Relaxed point defects in CuBiP2S6 (P-1)

Each is one defect in a periodic cell, named by the atoms that it adds and removes. Nearby atoms may have rearranged, and its site needn't be the most stable one. Unless it was free, the lattice is the bulk crystal's, which may come from another functional.

One interstitial P atom (Bi6Cu6P13S36, charge +1), loosely relaxed in r2SCAN+rVV10:
61
Lattice="6.895 -7.2041 0.0605 6.4158 0.4226 -9.9447 5.2288 6.4666 9.7823" pbc="T T T"
S 7.704 -0.903 -8.946
Bi 9.573 -2.493 -7.669
S 12.215 -3.616 -7.618
Cu 6.865 -0.076 -6.883
S 7.986 1.769 -6.147
P 9.779 0.89 -5.681
P 10.559 -6.144 -5.592
S 7.73 -1.785 -5.49
S 13.731 -1.823 -5.441
S 11.045 2.001 -4.566
S 11.859 -5.081 -4.482
P 9.025 -0.729 -4.353
S 10.717 -1.66 -3.827
S 4.628 -1.513 -3.721
Cu 11.756 0.225 -3.071
Cu 5.748 0.382 -3.139
S 8.727 -6.913 -2.758
S 7.987 0.16 -2.792
S 14.031 0.275 -2.818
S 13.586 -3.37 -2.461
S 7.314 -3.259 -2.399
Bi 9.953 -4.348 -2.268
Bi 9.212 2.566 -2.259
S 4.932 1.247 -1.1
S 11.133 1.068 -0.982
P 6.257 2.783 -0.878
P 6.994 -4.35 -0.753
P 12.446 2.644 -0.838
S 10.593 -2.275 -0.363
S 9.956 4.837 -0.327
S 4.467 -2.144 -0.144
S 8.651 -5.192 0.037
S 14.137 1.922 0.021
S 7.891 1.984 0.044
P 12.191 -3 0.57
P 11.577 4.051 0.609
P 6.175 -2.895 0.706
S 13.556 -1.474 0.859
S 7.487 -1.405 0.959
S 5.01 3.015 2.105
Bi 8.613 4.204 2.059
S 11.197 2.958 2.239
S 9.871 6.619 2.535
Bi 9.029 -3.471 2.642
S 4.369 -0.389 2.69
Cu 13.069 -0.613 2.968
Cu 6.64 -0.534 2.961
S 10.792 -0.947 3.123
S 7.992 1.267 3.408
S 14.096 1.282 3.658
P 9.538 0.367 4.283
S 6.996 4.772 4.285
P 10.972 -2.816 4.434
S 10.806 1.478 5.366
P 8.183 5.896 5.464
P 8.539 -1.097 5.628
S 10.282 -2.039 6.338
Cu 11.68 -0.22 6.77
S 6.328 3.313 7.454
Bi 9.032 2.387 7.602
S 10.827 0.634 8.809

One interstitial P atom (Bi6Cu6P13S36, charge +3), loosely relaxed in r2SCAN+rVV10:
61
Lattice="6.895 -7.2041 0.0605 6.4158 0.4226 -9.9447 5.2288 6.4666 9.7823" pbc="T T T"
S 7.64 -0.894 -8.973
Bi 9.561 -2.395 -7.727
S 12.129 -3.675 -7.396
Cu 6.917 -0.023 -6.915
S 8.007 1.847 -6.167
P 10.524 -6.346 -5.667
P 9.732 0.925 -5.65
S 7.709 -1.812 -5.414
S 13.744 -1.77 -5.319
S 11.679 -5.13 -4.511
S 11.048 1.965 -4.517
P 8.965 -0.661 -4.304
Bi 9.104 -4.137 -3.841
S 10.642 -1.609 -3.695
S 4.469 -1.513 -3.56
Cu 11.91 0.242 -3.097
Cu 5.629 0.431 -3.125
S 8.619 -6.742 -2.855
S 7.902 0.245 -2.783
S 14.182 0.143 -2.687
S 13.565 -3.378 -2.378
Bi 9.273 2.644 -2.329
S 7.184 -3.113 -2.104
P 10.09 -4.376 -1.141
S 11.126 1.06 -1.014
S 4.772 1.379 -0.987
P 12.458 2.6 -0.804
P 6.34 2.806 -0.782
P 6.958 -4.425 -0.619
S 10.699 -2.492 -0.376
S 9.857 4.742 -0.276
S 4.598 -2.156 -0.016
S 7.874 1.836 0.064
S 14.131 1.883 0.1
S 8.744 -5.166 0.283
P 11.529 4.018 0.611
P 12.33 -3.087 0.801
P 6.18 -3.041 0.938
S 13.522 -1.486 0.982
S 7.604 -1.594 1.203
Bi 8.581 3.946 2.191
S 11.189 2.942 2.276
S 5.039 2.996 2.307
S 9.885 6.423 2.565
S 4.349 -0.376 2.733
S 10.521 -0.552 2.778
Bi 9.256 -2.991 2.905
Cu 12.758 -0.789 3.137
Cu 6.607 -0.501 3.077
S 14.059 1.066 3.43
S 7.8 1.361 3.688
P 9.473 0.429 4.289
S 6.79 4.688 4.383
S 10.766 1.497 5.419
P 8.045 5.823 5.486
P 8.729 -1.156 5.687
S 10.395 -2.237 6.062
Cu 11.571 -0.371 6.699
S 6.41 3.259 7.489
Bi 9.008 2.217 7.663
S 10.96 0.47 8.894

One interstitial P atom (Bi6Cu6P13S36, charge -1), loosely relaxed in r2SCAN+rVV10:
61
Lattice="6.895 -7.2041 0.0605 6.4158 0.4226 -9.9447 5.2288 6.4666 9.7823" pbc="T T T"
S 7.528 -0.842 -8.993
Bi 9.347 -2.447 -7.639
S 11.887 -3.413 -7.486
Cu 6.898 0.06 -6.845
S 8.08 1.889 -6.01
P 10.471 -6.137 -5.648
P 9.786 0.906 -5.596
S 7.717 -1.738 -5.406
S 11.786 -5.099 -4.544
S 11.112 1.97 -4.509
P 9.083 -0.731 -4.283
S 4.492 -1.527 -3.828
S 10.732 -1.712 -3.723
Cu 5.783 0.324 -3.363
Cu 11.895 0.182 -3.145
S 8.632 -6.898 -2.791
S 8.016 0.194 -2.786
S 14.161 0.151 -2.842
S 13.568 -3.341 -2.389
Bi 9.267 2.703 -2.385
Bi 10.027 -4.598 -2.05
S 7.54 -3.344 -2.092
S 5.264 1.052 -1.184
S 11.095 1.087 -1.071
P 6.348 2.73 -0.83
P 12.376 2.664 -0.84
P 6.792 -4.339 -0.519
S 9.818 4.832 -0.339
S 4.282 -2.042 -0.165
S 10.516 -2.426 -0.115
S 14.059 1.939 0.008
S 8.01 2.03 0.108
S 2.71 1.347 0.167
P 11.449 4.082 0.595
P 12.246 -3.119 0.721
P 5.887 -2.8 0.77
S 13.507 -1.503 0.869
S 7.347 -1.373 1.033
P 7.873 -5.198 1.137
Bi 8.466 4.126 2.142
Bi 9.137 -3.099 2.291
S 5.151 3.026 2.316
S 11.128 3.021 2.254
S 9.828 6.581 2.557
S 10.54 -0.364 2.66
S 4.329 -0.416 2.786
Cu 12.797 -0.582 2.96
Cu 6.614 -0.419 3.073
S 14.006 1.275 3.576
S 7.819 1.438 3.719
P 9.536 0.479 4.197
S 6.716 4.859 4.295
S 7.418 -2.204 4.449
S 10.797 1.544 5.386
P 8.04 5.915 5.405
P 8.782 -1.162 5.528
S 10.444 -2.15 6.081
Cu 11.595 -0.258 6.7
Bi 8.918 2.225 7.444
S 6.259 3.351 7.467
S 10.714 0.631 8.757

One interstitial P atom (Bi6Cu6P13S36, charge -3), loosely relaxed in r2SCAN+rVV10:
61
Lattice="6.895 -7.2041 0.0605 6.4158 0.4226 -9.9447 5.2288 6.4666 9.7823" pbc="T T T"
S 7.553 -0.854 -8.941
Bi 9.393 -2.564 -7.657
S 12.011 -3.61 -7.605
S 4.766 0.159 -6.917
Cu 6.992 0.032 -6.794
S 8.089 1.912 -6.185
S 8.982 -5.013 -5.78
P 9.701 0.873 -5.652
S 13.764 -1.914 -5.494
S 7.658 -1.797 -5.451
P 10.647 -6.109 -5.36
S 11.034 1.894 -4.533
P 8.978 -0.761 -4.331
S 11.952 -5.108 -4.217
S 10.684 -1.742 -3.856
S 4.505 -1.576 -3.634
Cu 11.841 0.146 -3.18
Cu 5.72 0.267 -2.949
S 8.008 0.132 -2.764
S 14.106 0.079 -2.837
S 8.616 -6.954 -2.636
S 7.162 -3.315 -2.402
Bi 9.221 2.688 -2.394
Bi 9.885 -4.23 -2.169
S 13.526 -3.352 -2.108
S 11.098 1.133 -1.145
S 4.87 1.187 -0.941
P 12.414 2.684 -0.898
P 6.834 -4.338 -0.719
P 6.348 2.558 -0.65
S 10.17 -2.185 -0.603
S 9.839 4.716 -0.324
S 4.225 -2.224 -0.151
S 8.085 1.697 -0.057
S 14.023 1.905 0.013
S 8.486 -5.066 0.199
P 12.563 -1.357 0.34
P 11.502 4.028 0.596
P 5.917 -2.892 0.718
S 7.101 -1.259 0.915
P 5.959 3.798 1.124
S 14.443 -0.794 1.257
Bi 9.436 -2.637 1.832
S 11.287 -0.662 1.931
S 11.301 2.91 2.216
Bi 8.432 4.153 2.244
S 4.614 2.896 2.291
S 4.277 -0.51 2.768
Cu 6.559 -0.53 3.126
Cu 13.149 -0.404 3.241
S 7.63 1.385 3.83
P 9.367 0.293 4.038
S 6.791 4.886 4.389
S 10.661 1.339 5.3
P 8.668 -1.24 5.476
P 8.085 5.91 5.603
S 10.356 -2.21 6.056
Cu 11.578 -0.372 6.686
Bi 8.956 2.068 7.369
S 6.319 3.316 7.388
S 10.783 0.552 8.804

One interstitial P atom (Bi6Cu6P13S36, charge +2, atomic moments summing to 0.6 μB), loosely relaxed in r2SCAN+rVV10:
61
Lattice="6.895 -7.2041 0.0605 6.4158 0.4226 -9.9447 5.2288 6.4666 9.7823" pbc="T T T"
S 7.699 -0.917 -8.92
S 12.282 -3.614 -7.599
Bi 9.561 -2.461 -7.63
Cu 6.856 -0.044 -6.869
S 8.012 1.818 -6.179
P 9.781 0.916 -5.689
P 10.513 -6.161 -5.585
S 7.732 -1.765 -5.486
S 11.063 2.005 -4.556
S 11.829 -5.098 -4.482
P 9.042 -0.714 -4.357
S 10.731 -1.665 -3.843
S 4.585 -1.526 -3.722
Cu 11.831 0.192 -3.093
Cu 5.746 0.369 -3.142
S 7.995 0.158 -2.79
S 14.1 0.207 -2.765
S 8.729 -6.893 -2.72
S 13.577 -3.38 -2.463
S 7.334 -3.253 -2.397
Bi 9.983 -4.337 -2.312
Bi 9.222 2.556 -2.262
S 4.921 1.243 -1.091
S 11.143 1.051 -1.011
P 6.256 2.774 -0.878
P 6.985 -4.344 -0.762
P 12.444 2.629 -0.831
S 10.567 -2.289 -0.31
S 9.939 4.835 -0.291
S 4.469 -2.144 -0.131
S 14.136 1.921 0.039
S 8.638 -5.193 0.074
S 7.889 1.989 0.056
P 12.203 -3.002 0.577
P 11.568 4.034 0.622
P 6.161 -2.908 0.706
S 13.551 -1.472 0.869
S 7.501 -1.422 0.971
Bi 8.604 4.168 2.047
S 5.006 3.028 2.127
S 11.17 2.951 2.253
Bi 9 -3.473 2.365
S 9.845 6.609 2.558
S 4.372 -0.375 2.683
Cu 13.043 -0.632 2.972
Cu 6.642 -0.536 2.978
S 10.747 -0.934 3.068
S 7.981 1.276 3.411
S 14.049 1.265 3.673
P 9.536 0.401 4.283
S 6.897 4.743 4.345
P 10.917 -2.769 4.36
S 7.394 -2.244 4.495
S 10.813 1.511 5.346
P 8.133 5.885 5.49
P 8.591 -1.092 5.622
S 10.392 -2.006 6.32
Cu 11.707 -0.163 6.753
S 6.344 3.308 7.47
Bi 9.018 2.359 7.618
S 10.841 0.624 8.818

One interstitial P atom (Bi6Cu6P13S36, charge -2, atomic moments summing to 0.7 μB), loosely relaxed in r2SCAN+rVV10:
61
Lattice="6.895 -7.2041 0.0605 6.4158 0.4226 -9.9447 5.2288 6.4666 9.7823" pbc="T T T"
S 7.583 -0.859 -8.932
S 12.066 -3.587 -7.624
Bi 9.428 -2.527 -7.648
S 4.721 0.149 -7.021
Cu 6.956 0.034 -6.806
S 8.067 1.899 -6.169
S 8.969 -5.043 -5.87
P 9.69 0.873 -5.633
S 7.659 -1.79 -5.452
P 10.634 -6.123 -5.439
S 11.019 1.901 -4.508
S 11.935 -5.124 -4.273
P 8.974 -0.76 -4.317
S 10.683 -1.738 -3.848
S 4.516 -1.569 -3.661
Cu 11.845 0.149 -3.177
Cu 5.715 0.279 -2.97
S 8.001 0.145 -2.75
S 14.111 0.096 -2.84
S 8.648 -6.905 -2.682
S 7.28 -3.286 -2.404
Bi 9.226 2.689 -2.373
Bi 9.966 -4.295 -2.207
S 13.48 -3.322 -2.034
S 11.116 1.134 -1.126
S 4.896 1.149 -0.938
P 12.433 2.693 -0.886
P 6.885 -4.316 -0.739
P 6.33 2.559 -0.601
S 10.276 -2.194 -0.533
S 9.871 4.747 -0.336
S 4.252 -2.207 -0.166
S 8.098 1.746 -0.005
S 14.049 1.928 0.02
S 8.528 -5.06 0.194
P 12.327 -1.535 0.549
P 11.514 4.041 0.593
P 5.944 -2.877 0.694
S 7.131 -1.233 0.887
S 14.315 -0.907 1.1
P 5.875 3.66 1.276
Bi 9.317 -2.71 1.867
S 11.143 -0.661 2.066
S 11.277 2.923 2.217
Bi 8.439 4.05 2.221
S 4.456 2.747 2.308
S 4.293 -0.508 2.793
Cu 6.585 -0.474 3.098
Cu 13.17 -0.45 3.119
S 7.64 1.441 3.832
P 9.397 0.373 4.073
S 7.392 -2.285 4.416
S 6.804 4.887 4.356
S 10.683 1.415 5.328
P 8.698 -1.191 5.477
P 8.106 5.915 5.558
S 10.381 -2.168 6.047
Cu 11.609 -0.329 6.663
Bi 8.952 2.096 7.405
S 6.32 3.326 7.396
S 10.828 0.582 8.782

One interstitial S atom (Bi6Cu6P12S37, charge +2), loosely relaxed in r2SCAN+rVV10:
61
Lattice="6.895 -7.2041 0.0605 6.4158 0.4226 -9.9447 5.2288 6.4666 9.7823" pbc="T T T"
S 7.689 -0.943 -8.916
S 12.286 -3.633 -7.573
Bi 9.589 -2.445 -7.611
Cu 6.854 -0.054 -6.873
S 8.026 1.824 -6.245
P 9.755 0.917 -5.699
P 10.51 -6.271 -5.594
S 7.72 -1.769 -5.48
S 11.021 2.036 -4.59
S 11.853 -5.209 -4.512
P 9.016 -0.698 -4.351
S 10.711 -1.661 -3.846
S 4.598 -1.6 -3.68
Cu 11.955 0.232 -3.425
Cu 5.775 0.299 -3.118
S 8.025 0.225 -2.786
S 14.16 0.155 -2.798
S 8.716 -6.956 -2.71
Bi 9.87 -4.517 -2.634
S 13.454 -3.263 -2.448
S 7.261 -3.232 -2.415
Bi 9.092 2.819 -2.437
S 11.164 1.124 -1.347
S 4.855 1.305 -1.164
P 6.162 2.837 -0.881
P 12.564 2.645 -0.835
P 7.048 -4.293 -0.74
S 9.935 4.774 -0.272
S 4.456 -2.185 -0.105
S 10.569 -1.87 -0.072
S 7.797 2.025 0.007
S 8.807 -4.933 0.062
S 14.136 1.836 0.102
S 10.769 0.053 0.631
P 11.578 3.995 0.605
P 6.145 -2.921 0.74
P 12.283 -2.931 0.734
S 13.679 -1.493 1.018
S 7.47 -1.404 1.033
S 11.238 2.848 2.221
S 4.925 3.082 2.193
Bi 8.619 4.006 2.153
Bi 9.044 -3.233 2.464
S 9.824 6.507 2.553
S 4.388 -0.401 2.706
S 10.661 -0.882 3.037
Cu 6.639 -0.538 3.089
Cu 12.946 -0.709 3.184
S 7.918 1.284 3.593
S 14.054 1.21 3.75
P 9.536 0.345 4.305
S 6.852 4.677 4.386
S 7.432 -2.279 4.542
S 10.846 1.436 5.387
P 8.146 5.772 5.492
P 8.774 -1.231 5.665
S 10.443 -2.207 6.232
Cu 11.662 -0.327 6.779
S 6.449 3.259 7.447
Bi 9.143 2.168 7.584
S 10.997 0.575 8.891

One interstitial S atom (Bi6Cu6P12S37, charge +4), loosely relaxed in r2SCAN+rVV10:
61
Lattice="6.895 -7.2041 0.0605 6.4158 0.4226 -9.9447 5.2288 6.4666 9.7823" pbc="T T T"
S 7.554 -0.911 -8.951
Bi 9.357 -2.651 -7.686
S 12.084 -3.591 -7.517
Cu 6.873 -0.003 -6.807
S 8.098 1.882 -6.235
P 9.729 0.844 -5.704
P 10.403 -6.12 -5.6
S 7.696 -1.774 -5.422
S 11.669 -4.979 -4.509
P 8.999 -0.708 -4.302
S 4.556 -1.503 -3.816
S 10.671 -1.683 -3.726
Cu 5.777 0.43 -3.437
Cu 11.931 0.113 -3.118
S 14.204 0.054 -2.797
S 8.011 0.338 -2.837
Bi 9.616 2.776 -2.686
S 8.737 -6.888 -2.639
S 13.84 -3.291 -2.379
Bi 9.792 -4.299 -2.322
S 7.243 -3.252 -2.317
S 5.024 1.276 -1.394
S 11.051 1.05 -1.1
P 6.314 2.795 -0.977
P 12.395 2.575 -0.83
P 6.932 -4.398 -0.689
S 10.624 -2.292 -0.161
S 4.377 -2.19 -0.156
S 9.759 4.591 -0.24
S 14.083 1.811 0.003
S 8.62 -5.105 0.181
S 7.688 1.897 0.4
P 12.336 -2.984 0.576
P 11.494 3.978 0.628
P 5.988 -3.005 0.746
S 7.434 -1.513 0.929
S 13.628 -1.509 0.996
S 5.985 1.157 1.411
Bi 9.155 -2.962 2.315
S 11.234 2.93 2.319
S 5.25 2.957 2.264
Bi 8.696 4.202 2.377
S 9.837 6.648 2.591
S 10.521 -0.512 2.66
S 4.281 -0.636 2.776
Cu 12.767 -0.713 3.064
Cu 6.673 -0.317 3.073
S 13.919 1.226 3.609
S 7.97 1.44 3.869
P 9.628 0.382 4.29
S 7.431 -2.164 4.385
S 6.762 4.832 4.409
S 4.781 1.425 5.244
S 10.925 1.392 5.439
P 8.08 5.921 5.501
P 8.809 -1.213 5.576
S 10.5 -2.226 6.012
Cu 11.707 -0.38 6.815
S 6.27 3.25 7.461
Bi 9.012 2.133 7.577
S 10.836 0.521 8.861

One interstitial S atom (Bi6Cu6P12S37, charge -2), loosely relaxed in r2SCAN+rVV10:
61
Lattice="6.895 -7.2041 0.0605 6.4158 0.4226 -9.9447 5.2288 6.4666 9.7823" pbc="T T T"
S 7.71 -1.001 -8.91
Bi 9.616 -2.56 -7.688
S 12.276 -3.591 -7.6
Cu 6.863 -0.073 -6.867
S 8.073 1.798 -6.299
P 9.78 0.828 -5.755
P 10.496 -6.214 -5.602
S 7.726 -1.816 -5.513
S 11.796 -5.133 -4.501
P 8.982 -0.723 -4.362
S 10.668 -1.707 -3.844
S 4.553 -1.577 -3.777
Cu 5.765 0.288 -3.211
S 13.958 0.415 -3.226
Cu 11.733 0.164 -3.095
S 8.034 0.303 -2.91
Bi 9.576 3.246 -2.834
S 8.755 -6.926 -2.687
S 13.684 -3.441 -2.459
S 16.347 -1.227 -2.53
S 7.383 -3.21 -2.379
Bi 10.014 -4.377 -2.262
S 10.997 1.106 -1.104
S 5.032 1.201 -1.142
P 6.418 2.699 -0.852
P 12.365 2.545 -0.824
P 7.046 -4.241 -0.709
S 10.726 -2.305 -0.404
S 4.462 -2.196 -0.111
S 9.937 4.75 -0.071
S 14.095 1.846 -0.013
S 8.679 -5.135 0.083
S 7.938 1.949 0.19
P 12.282 -3.093 0.569
P 6.191 -2.829 0.744
P 11.592 3.929 0.713
S 13.652 -1.604 0.932
S 7.489 -1.323 0.987
S 5.002 2.989 2.124
Bi 8.564 3.924 2.17
S 11.24 2.83 2.336
Bi 9.248 -3.212 2.574
S 10.618 -0.588 2.616
S 4.381 -0.481 2.64
S 9.834 6.521 2.591
Cu 12.869 -0.712 2.989
Cu 6.672 -0.502 3.043
S 14.033 1.182 3.604
S 7.99 1.285 3.655
P 9.649 0.264 4.213
S 6.785 4.773 4.363
S 7.37 -2.237 4.477
S 10.42 -2.931 4.886
S 4.767 1.394 5.235
S 10.904 1.341 5.398
P 8.096 5.84 5.469
P 8.935 -1.397 5.573
Cu 11.719 -0.26 6.935
Bi 8.942 2.062 7.464
S 6.203 3.323 7.517
S 10.873 0.749 8.93

One interstitial S atom (Bi6Cu6P12S37, charge -4), loosely relaxed in r2SCAN+rVV10:
61
Lattice="6.895 -7.2041 0.0605 6.4158 0.4226 -9.9447 5.2288 6.4666 9.7823" pbc="T T T"
S 7.668 -0.697 -8.866
Bi 9.299 -2.641 -7.669
S 12.318 -3.614 -7.62
Cu 6.836 0.067 -6.848
S 8.049 1.885 -6.196
P 10.441 -6.206 -5.651
P 9.81 0.94 -5.712
S 7.684 -1.754 -5.495
S 11.727 -5.121 -4.539
S 11.094 1.933 -4.516
P 8.98 -0.655 -4.378
S 10.642 -1.66 -3.829
S 4.504 -1.545 -3.811
S 13.93 0.471 -3.36
Cu 5.712 0.323 -3.228
Cu 11.72 0.208 -3.063
S 7.981 0.29 -2.896
S 8.704 -6.921 -2.74
S 13.54 -3.409 -2.559
S 16.235 -1.255 -2.509
S 7.333 -3.209 -2.396
Bi 9.452 3.205 -2.408
Bi 9.917 -4.34 -2.288
S 4.946 1.219 -1.163
S 11.056 1.12 -1.01
P 6.279 2.761 -0.948
P 7.01 -4.224 -0.697
P 12.517 2.495 -0.729
S 10.616 -2.292 -0.445
S 4.391 -2.225 -0.125
S 14.253 1.628 -0.132
S 7.933 2.008 -0.066
S 10.173 4.65 -0.115
S 8.68 -5.09 0.057
P 12.216 -3.023 0.519
P 6.108 -2.827 0.758
S 13.538 -1.5 0.763
S 7.391 -1.288 0.968
P 12.076 3.852 0.999
Bi 8.643 3.959 1.923
S 4.994 3.036 2.058
S 10.584 -0.556 2.549
S 11.052 2.926 2.489
S 9.81 6.567 2.545
Bi 9.172 -3.185 2.609
S 4.396 -0.273 2.685
Cu 12.848 -0.717 2.889
Cu 6.643 -0.415 3.052
S 13.963 1.19 3.572
S 8.018 1.343 3.586
P 9.634 0.266 4.167
S 6.76 4.78 4.292
S 7.323 -2.197 4.43
S 10.366 -2.913 4.881
S 10.915 1.274 5.385
P 8.035 5.841 5.407
P 8.93 -1.422 5.522
Cu 11.651 -0.334 6.936
Bi 8.949 2.046 7.463
S 6.328 3.323 7.645
S 10.909 0.714 8.922

One interstitial S atom (Bi6Cu6P12S37, charge +3, atomic moments summing to 0.8 μB), loosely relaxed in r2SCAN+rVV10:
61
Lattice="6.895 -7.2041 0.0605 6.4158 0.4226 -9.9447 5.2288 6.4666 9.7823" pbc="T T T"
S 7.554 -0.922 -8.958
Bi 9.353 -2.629 -7.67
S 12.09 -3.592 -7.526
Cu 6.88 -0.004 -6.817
S 8.097 1.878 -6.244
P 9.726 0.838 -5.706
P 10.417 -6.124 -5.611
S 7.692 -1.771 -5.426
S 11.693 -4.984 -4.541
P 9.003 -0.712 -4.3
S 4.562 -1.507 -3.835
S 10.677 -1.688 -3.743
Cu 5.772 0.426 -3.417
Cu 11.924 0.117 -3.12
S 14.199 0.051 -2.796
S 8.008 0.337 -2.84
Bi 9.602 2.769 -2.69
S 8.747 -6.884 -2.645
Bi 9.81 -4.304 -2.372
S 13.828 -3.308 -2.375
S 7.233 -3.235 -2.321
S 4.961 1.296 -1.387
S 11.044 1.049 -1.103
P 6.276 2.785 -0.974
P 12.391 2.569 -0.83
P 6.938 -4.386 -0.698
S 10.614 -2.288 -0.159
S 4.374 -2.192 -0.159
S 9.754 4.583 -0.24
S 14.083 1.819 -0.002
S 8.624 -5.099 0.162
S 7.658 1.892 0.398
P 12.329 -2.974 0.578
P 11.489 3.974 0.626
P 5.988 -3.001 0.739
S 7.43 -1.508 0.935
S 13.626 -1.501 0.992
S 5.985 1.173 1.446
Bi 9.156 -2.965 2.314
S 11.225 2.927 2.318
S 5.25 2.985 2.273
Bi 8.68 4.194 2.384
S 9.842 6.633 2.584
S 10.517 -0.524 2.683
S 4.288 -0.653 2.793
Cu 12.767 -0.706 3.06
Cu 6.711 -0.337 3.085
S 13.928 1.221 3.608
S 7.987 1.463 3.915
P 9.637 0.394 4.313
S 7.462 -2.192 4.4
S 6.757 4.834 4.411
S 4.777 1.424 5.241
S 10.953 1.397 5.446
P 8.087 5.921 5.492
P 8.823 -1.218 5.589
S 10.514 -2.225 6.046
Cu 11.711 -0.375 6.819
Bi 9.015 2.124 7.543
S 6.257 3.249 7.464
S 10.837 0.536 8.852

One interstitial S atom (Bi6Cu6P12S37, charge -1, atomic moments summing to 0.7 μB), loosely relaxed in r2SCAN+rVV10:
61
Lattice="6.895 -7.2041 0.0605 6.4158 0.4226 -9.9447 5.2288 6.4666 9.7823" pbc="T T T"
S 7.738 -0.955 -8.898
Bi 9.632 -2.566 -7.69
S 12.255 -3.599 -7.585
Cu 6.904 -0.089 -6.841
S 8.096 1.802 -6.276
P 9.787 0.836 -5.72
P 10.48 -6.215 -5.606
S 7.742 -1.831 -5.46
S 11.141 1.828 -4.582
S 11.765 -5.121 -4.505
P 9.017 -0.734 -4.354
S 10.682 -1.694 -3.763
S 4.532 -1.556 -3.762
Cu 5.729 0.327 -3.206
S 14.014 0.42 -3.183
Cu 11.835 0.181 -3.089
S 8.008 0.303 -2.889
S 8.682 -6.926 -2.72
S 16.158 -1.201 -2.602
Bi 9.324 2.848 -2.572
S 13.532 -3.429 -2.537
S 7.352 -3.238 -2.364
Bi 9.959 -4.418 -2.243
S 11.041 1.137 -1.058
S 4.982 1.181 -1.11
P 6.326 2.72 -0.923
P 12.42 2.612 -0.824
P 7.027 -4.268 -0.683
S 10.682 -2.324 -0.314
S 4.469 -2.174 -0.09
S 8.002 2.015 -0.063
S 9.976 4.788 -0.128
S 14.116 1.852 -0.001
S 8.666 -5.155 0.105
P 12.305 -3.086 0.573
P 11.619 3.989 0.704
P 6.194 -2.839 0.763
S 13.668 -1.579 0.876
S 7.502 -1.336 0.989
S 5.113 2.966 2.123
Bi 8.593 4.016 2.16
S 11.256 2.884 2.323
Bi 9.377 -3.15 2.51
S 10.623 -0.539 2.556
S 9.863 6.502 2.608
S 4.411 -0.471 2.696
Cu 12.867 -0.688 2.943
Cu 6.686 -0.504 3.041
S 14.036 1.188 3.572
S 7.98 1.275 3.659
P 9.655 0.266 4.188
S 6.799 4.775 4.313
S 7.402 -2.271 4.419
S 10.478 -2.999 4.89
P 9.053 -1.544 5.4
S 10.897 1.334 5.381
P 8.07 5.848 5.461
Cu 11.604 -0.269 6.96
Bi 8.96 2.147 7.499
S 6.284 3.339 7.505
S 10.85 0.733 8.96

One interstitial S atom (Bi6Cu6P12S37, charge -5, atomic moments summing to 0.7 μB), loosely relaxed in r2SCAN+rVV10:
61
Lattice="6.895 -7.2041 0.0605 6.4158 0.4226 -9.9447 5.2288 6.4666 9.7823" pbc="T T T"
S 7.685 -0.697 -8.89
Bi 9.288 -2.682 -7.687
S 12.339 -3.623 -7.591
Cu 6.827 0.056 -6.885
S 8.043 1.864 -6.214
P 10.431 -6.233 -5.656
P 9.796 0.904 -5.739
S 7.676 -1.78 -5.525
S 11.097 1.911 -4.601
S 11.714 -5.139 -4.544
P 8.942 -0.669 -4.38
S 10.626 -1.655 -3.824
S 4.469 -1.563 -3.804
Cu 5.676 0.298 -3.214
Cu 11.699 0.219 -3.068
S 7.944 0.254 -2.906
S 8.683 -6.889 -2.766
Bi 9.617 3.408 -2.579
S 13.308 -3.401 -2.541
S 16.109 -1.122 -2.46
S 7.383 -3.234 -2.367
Bi 10.084 -4.256 -2.28
S 4.936 1.164 -1.123
S 11.059 1.164 -1.053
P 6.235 2.746 -0.933
P 12.553 2.49 -0.76
P 7.095 -4.255 -0.672
S 10.571 -2.262 -0.334
S 4.427 -2.27 -0.122
S 14.263 1.579 -0.126
S 10.178 4.661 -0.11
S 7.877 2.017 -0.029
S 8.766 -5.083 0.097
P 12.19 -3.046 0.56
P 6.149 -2.868 0.767
S 13.539 -1.54 0.779
P 12.074 3.858 0.95
S 7.409 -1.311 0.987
Bi 8.648 3.911 1.889
S 4.977 3.028 2.116
S 11.075 2.884 2.433
S 9.799 6.548 2.542
Bi 9.185 -3.204 2.632
S 10.586 -0.58 2.565
S 4.376 -0.332 2.659
Cu 12.848 -0.726 2.89
Cu 6.623 -0.435 3.045
S 8.029 1.33 3.513
S 13.961 1.175 3.559
P 9.636 0.279 4.16
S 6.745 4.771 4.282
S 7.314 -2.182 4.458
S 10.342 -2.849 4.938
S 10.92 1.29 5.363
P 7.997 5.838 5.418
P 8.858 -1.333 5.566
S 7.466 0.178 6.499
Cu 11.616 -0.305 6.956
Bi 9.014 2.072 7.529
S 6.504 3.331 7.645
S 10.99 0.691 8.995

Bi in place of one Cu atom (Bi7Cu5P12S36, charge +2), relaxed in r2SCAN+rVV10:
60
Lattice="6.895 -7.2041 0.0605 6.4158 0.4226 -9.9447 5.2288 6.4666 9.7823" pbc="T T T"
S 7.613 -0.798 -8.777
Bi 9.664 -2.496 -7.72
S 12.196 -3.602 -7.548
Bi 6.451 -0.35 -6.13
S 8.221 1.843 -6.075
P 10.206 -6.106 -5.726
P 9.92 0.859 -5.571
S 8.268 -2.153 -5.152
S 11.638 -5.09 -4.687
S 11.184 1.993 -4.479
P 9.313 -0.732 -4.13
S 4.518 -1.478 -3.951
S 10.985 -1.567 -3.473
Cu 5.759 0.395 -3.326
Cu 12.046 0.359 -2.967
S 8.028 0.213 -2.805
S 8.694 -6.92 -2.735
S 14.264 0.077 -2.724
S 13.58 -3.432 -2.517
Bi 9.882 -4.418 -2.255
S 7.303 -3.277 -2.327
Bi 9.325 2.754 -2.34
S 4.95 1.173 -1.208
S 11.115 1.151 -0.923
P 6.253 2.732 -0.93
P 6.981 -4.388 -0.697
P 12.445 2.675 -0.702
S 9.873 4.809 -0.26
S 10.51 -2.322 -0.196
S 4.481 -2.155 -0.139
S 7.877 1.965 0.031
S 8.656 -5.163 0.135
S 14.128 1.877 0.106
P 12.208 -3.081 0.594
P 6.136 -2.941 0.739
P 11.508 4.13 0.715
S 13.498 -1.524 0.832
S 7.466 -1.407 0.981
Bi 8.295 3.973 2.092
S 5.081 3 2.171
Bi 9.322 -2.908 2.307
S 16.224 -0.518 2.367
S 11.11 3.273 2.51
S 10.486 -0.456 2.649
S 4.457 -0.437 2.78
Cu 12.713 -0.67 2.959
Cu 6.712 -0.534 3.067
S 13.733 1.278 3.612
S 7.799 1.369 3.728
P 9.492 0.424 4.259
S 6.663 4.793 4.319
S 7.496 -2.276 4.471
S 10.8 1.47 5.395
P 7.98 5.912 5.365
P 8.815 -1.23 5.591
S 10.5 -2.197 6.097
Cu 11.65 -0.318 6.746
Bi 9.003 2.087 7.581
S 6.344 3.381 7.632
S 10.87 0.551 8.85
